Relaxed crystal structures

Sb4Te3Se6 (P-3m1), relaxed in r2SCAN+rVV10:
{"group": "P-3m1", "cell": {"a": 8.068, "c": 14.299}, "sites": [["Se", "1a", 0, 0, 0], ["Se", "3e", 0.5, 0, 0], ["Sb", "2d", "1/3", "2/3", 0.8691], ["Sb", "6i", 0.1664, 0.8336, 0.1316], ["Se", "2d", "1/3", "2/3", 0.2395], ["Se", "6i", 0.8327, 0.1673, 0.2393], ["Te", "6i", 0.1744, 0.8256, 0.4565]]}

Sb4TeSe5 (C2/m), relaxed in r2SCAN+rVV10:
{"group": "C2/m", "cell": {"a": 19.695, "b": 4.075, "c": 7.043, "beta": 96.94}, "sites": [["Te", "2a", 0, 0, 0], ["Se", "2d", 0, 0.5, 0.5], ["Sb", "4i", 0.0983, 0, 0.6918], ["Sb", "4i", 0.6037, 0, 0.2055], ["Se", "4i", 0.1822, 0, 0.394], ["Se", "4i", 0.6758, 0, 0.8899]]}

Sb4TeSe5 (R-3m), relaxed in r2SCAN+rVV10:
{"group": "R-3m", "cell": {"a": 4.074, "c": 58.637}, "sites": [["Te", "3a", 0, 0, 0], ["Se", "3b", 0, 0, 0.5], ["Se", "6c", 0, 0, 0.109], ["Sb", "6c", 0, 0, 0.1984], ["Sb", "6c", 0, 0, 0.2979], ["Se", "6c", 0, 0, 0.3946]]}

Sb2TeSe3 (P21/m), relaxed in r2SCAN+rVV10:
{"group": "P2_1/m", "cell": {"a": 8.376, "b": 4.068, "c": 11.615, "beta": 117.81}, "sites": [["Sb", "2e", 0.019, 0.25, 0.6764], ["Sb", "2e", 0.2316, 0.75, 0.0364], ["Se", "2e", 0.1898, 0.75, 0.6259], ["Se", "2e", 0.3138, 0.25, 0.9084], ["Se", "2e", 0.9063, 0.75, 0.8429], ["Te", "2e", 0.5533, 0.75, 0.4401]]}
